Relaxed structures: Pnma NdBO3(011) on P42/mnm TiO2(100)

1 cell of NdBO3(011) on 4 of TiO2(100), with [100] along [001]; the film is strained by +3.9% and −3.6% in the plane and +0.2% along its normal. The learned potential PET-MAD placed the film on the substrate, for up to three pairs of terminations. DFT then relaxed up to 6 Å on each side of the interface, with the rest of the substrate held and the rest of the film rigid, and the same atoms of each slab alone.

The interface (20 B, 20 Nd, 124 O and 32 Ti atoms), relaxed in r2SCAN+rVV10:
196
Lattice="5.9148 0 0 0 9.175 0 0 0 53.76" pbc="T T F"
O 2.956 1.715 6.719
O 5.913 1.715 6.719
O 2.956 6.302 6.719
O 5.913 6.302 6.719
Ti 1.475 2.211 7.694
Ti 4.433 2.211 7.694
Ti 1.475 6.798 7.694
Ti 4.433 6.798 7.694
O 0.003 3.413 8.476
O 2.96 3.413 8.476
O 0.003 8 8.476
O 2.96 8 8.476
O 1.48 1.005 9.063
O 4.437 1.005 9.063
O 1.48 5.592 9.063
O 4.437 5.592 9.063
Ti 2.948 4.555 9.936
Ti 5.905 4.555 9.936
Ti 2.948 9.142 9.936
Ti 5.905 9.142 9.936
O 1.478 3.74 10.831
O 4.436 3.74 10.831
O 1.478 8.327 10.831
O 4.436 8.327 10.831
O 0.001 1.45 11.345
O 2.958 1.45 11.345
O 0.001 6.037 11.345
O 2.958 6.037 11.345
Ti 1.479 2.294 12.249
Ti 4.436 2.294 12.249
Ti 1.479 6.881 12.249
Ti 4.436 6.881 12.249
O 0 3.192 13.147
O 2.957 3.192 13.147
O 0 7.779 13.147
O 2.957 7.779 13.147
O 1.479 0.898 13.645
O 4.436 0.898 13.645
O 1.479 5.485 13.645
O 4.436 5.485 13.645
Ti 0 0 14.543
Ti 2.957 0 14.543
Ti 0 4.588 14.543
Ti 2.957 4.588 14.543
O 1.479 3.689 15.441
O 4.436 3.689 15.441
O 1.479 8.277 15.441
O 4.436 8.277 15.441
O 0 1.396 15.939
O 2.957 1.396 15.939
O 0 5.983 15.939
O 2.957 5.983 15.939
Ti 1.479 2.294 16.837
Ti 4.436 2.294 16.837
Ti 1.479 6.881 16.837
Ti 4.436 6.881 16.837
O 0 3.192 17.735
O 2.957 3.192 17.735
O 0 7.779 17.735
O 2.957 7.779 17.735
O 1.479 0.898 18.233
O 4.436 0.898 18.233
O 1.479 5.485 18.233
O 4.436 5.485 18.233
Ti 0 0 19.131
Ti 2.957 0 19.131
Ti 0 4.588 19.131
Ti 2.957 4.588 19.131
O 1.483 3.728 20.039
O 4.431 3.728 20.038
O 1.483 8.315 20.038
O 4.432 8.315 20.04
O 0.002 1.422 20.579
O 2.956 1.442 20.562
O 2.959 6.03 20.562
O 5.913 6.009 20.579
Ti 4.429 2.275 21.449
Ti 1.487 6.863 21.45
Ti 1.488 2.279 21.451
Ti 4.428 6.866 21.45
O 5.912 3.313 22.286
O 0.002 7.901 22.286
O 2.952 3.317 22.357
O 2.962 7.905 22.357
O 1.516 1.113 22.929
O 4.423 1.111 22.919
O 1.491 5.699 22.919
O 4.399 5.7 22.929
Ti 5.893 4.565 23.601
Ti 0.021 9.153 23.602
Ti 2.939 4.486 23.78
Ti 2.975 9.073 23.781
O 4.476 3.943 24.655
O 1.391 3.98 24.664
O 1.438 8.531 24.655
O 4.524 8.567 24.664
O 0.742 1.349 26.825
O 5.165 5.936 26.825
Nd 5.851 3.597 26.964
Nd 0.056 8.185 26.964
O 3.898 0.001 27.458
O 3.899 2.43 27.496
O 2.009 4.589 27.459
O 2.008 7.017 27.497
B 3.933 1.204 28.077
B 1.974 5.79 28.078
B 0.935 1.341 28.186
B 4.972 5.929 28.186
O 0.988 0.153 28.871
O 0.867 2.486 28.939
O 4.919 4.74 28.871
O 5.04 7.074 28.939
O 3.937 1.177 29.479
O 1.97 5.764 29.48
Nd 2.984 3.477 29.595
Nd 2.923 8.066 29.595
Nd 5.84 1.067 31.014
Nd 0.067 5.655 31.014
O 4.916 3.404 31.16
O 0.992 7.991 31.16
O 2.055 1.995 31.666
O 1.953 4.346 31.725
O 3.852 6.583 31.668
O 3.953 8.934 31.724
B 1.94 3.153 32.376
B 3.967 7.742 32.376
B 4.899 3.371 32.532
B 1.01 7.959 32.532
O 4.914 2.18 33.184
O 0.994 6.767 33.184
O 5.033 4.504 33.263
O 0.877 9.091 33.262
O 1.942 3.141 33.751
O 3.966 7.731 33.751
Nd 3.007 0.88 33.898
Nd 2.9 5.467 33.895
Nd 0.048 3.076 35.294
Nd 5.859 7.66 35.294
O 4.902 0.81 35.439
O 1.008 5.397 35.439
O 3.83 4.038 35.928
O 2.077 8.626 35.925
O 1.953 1.774 36.008
O 3.953 6.362 36.007
B 1.94 0.582 36.658
B 3.967 5.171 36.659
B 4.899 0.799 36.814
B 1.01 5.387 36.814
O 5.033 1.932 37.545
O 0.994 4.196 37.466
O 0.877 6.519 37.544
O 4.914 8.783 37.466
O 1.942 0.57 38.033
O 3.966 5.16 38.034
Nd 2.9 2.896 38.178
Nd 3.007 7.484 38.181
Nd 0.048 0.505 39.576
Nd 5.859 5.088 39.577
O 1.008 2.825 39.721
O 4.902 7.413 39.721
O 3.83 1.466 40.21
O 2.077 6.054 40.208
O 3.953 3.79 40.289
O 1.953 8.377 40.29
B 3.967 2.599 40.941
B 1.94 7.185 40.94
B 1.01 2.815 41.097
B 4.899 7.403 41.097
O 0.994 1.624 41.749
O 4.914 6.212 41.749
O 0.877 3.948 41.827
O 5.033 8.535 41.827
O 3.961 2.567 42.318
O 1.947 7.153 42.317
Nd 2.877 0.313 42.51
Nd 3.031 4.901 42.511
Nd 5.893 2.497 43.948
Nd 0.018 7.086 43.948
O 0.96 0.216 44.114
O 4.952 4.803 44.112
O 3.924 1.243 44.716
O 2.124 3.486 44.651
O 1.987 5.831 44.716
O 3.787 8.074 44.651
B 3.892 0.049 45.389
B 2.017 4.636 45.389
B 0.995 0.182 45.522
B 4.919 4.769 45.52
O 4.954 3.535 46.093
O 0.964 8.122 46.093
O 0.995 1.375 46.165
O 4.921 5.96 46.165
Nd 3.024 2.375 46.671
Nd 2.894 6.962 46.671
O 3.752 0.04 46.753
O 2.157 4.627 46.753

The strained slab of Pnma NdBO3(011) alone (20 B, 20 Nd and 60 O atoms), relaxed in r2SCAN+rVV10:
100
Lattice="5.9148 0 0 0 9.175 0 0 0 33.6" pbc="T T F"
O 0.751 1.348 6.903
O 5.153 5.936 6.903
Nd 5.846 3.605 7.081
Nd 0.058 8.192 7.08
O 3.927 0.003 7.477
O 1.977 4.591 7.477
O 3.906 2.439 7.561
O 1.998 7.026 7.562
B 3.938 1.197 8.119
B 1.966 5.784 8.12
B 0.936 1.346 8.259
B 4.968 5.934 8.259
O 0.988 0.158 8.947
O 4.915 4.746 8.948
O 0.847 2.496 9.007
O 5.056 7.084 9.007
O 3.927 1.155 9.524
O 1.977 5.742 9.524
Nd 2.981 3.467 9.659
Nd 2.923 8.055 9.659
Nd 5.827 1.062 11.086
Nd 0.075 5.65 11.085
O 4.91 3.397 11.224
O 0.993 7.984 11.224
O 2.05 1.993 11.727
O 3.853 6.58 11.729
O 1.951 4.341 11.791
O 3.951 8.929 11.79
B 1.938 3.149 12.441
B 3.964 7.738 12.442
B 4.896 3.367 12.597
B 1.008 7.954 12.598
O 4.912 2.175 13.25
O 0.991 6.763 13.249
O 5.03 4.499 13.328
O 0.875 9.087 13.328
O 1.939 3.137 13.816
O 3.964 7.727 13.817
Nd 3.004 0.876 13.964
Nd 2.897 5.463 13.961
Nd 0.045 3.072 15.359
Nd 5.857 7.655 15.36
O 4.899 0.806 15.505
O 1.005 5.392 15.504
O 3.827 4.034 15.993
O 2.074 8.621 15.991
O 1.951 1.77 16.073
O 3.951 6.358 16.072
B 1.938 0.578 16.724
B 3.964 5.167 16.724
B 4.896 0.795 16.88
B 1.008 5.383 16.88
O 0.991 4.191 17.532
O 4.912 8.779 17.532
O 5.03 1.928 17.611
O 0.875 6.515 17.61
O 1.939 0.565 18.099
O 3.964 5.155 18.099
Nd 2.897 2.891 18.243
Nd 3.004 7.479 18.246
Nd 0.045 0.5 19.642
Nd 5.857 5.084 19.642
O 1.005 2.821 19.787
O 4.899 7.409 19.787
O 3.827 1.462 20.276
O 2.074 6.05 20.273
O 3.951 3.786 20.354
O 1.951 8.373 20.355
B 3.964 2.595 21.007
B 1.938 7.181 21.006
B 1.008 2.811 21.162
B 4.896 7.399 21.162
O 0.991 1.62 21.814
O 4.912 6.207 21.814
O 0.875 3.944 21.892
O 5.03 8.531 21.893
O 3.959 2.563 22.383
O 1.945 7.149 22.383
Nd 2.875 0.309 22.576
Nd 3.029 4.897 22.577
Nd 5.89 2.493 24.013
Nd 0.015 7.082 24.014
O 0.957 0.211 24.18
O 4.949 4.799 24.178
O 2.121 3.481 24.716
O 3.785 8.069 24.717
O 3.922 1.239 24.782
O 1.985 5.826 24.781
B 3.889 0.045 25.455
B 2.014 4.632 25.454
B 0.992 0.178 25.587
B 4.916 4.764 25.585
O 0.993 1.37 26.23
O 4.951 3.53 26.159
O 4.918 5.956 26.231
O 0.961 8.118 26.159
Nd 3.021 2.371 26.736
Nd 2.891 6.957 26.736
O 3.75 0.036 26.818
O 2.155 4.622 26.818
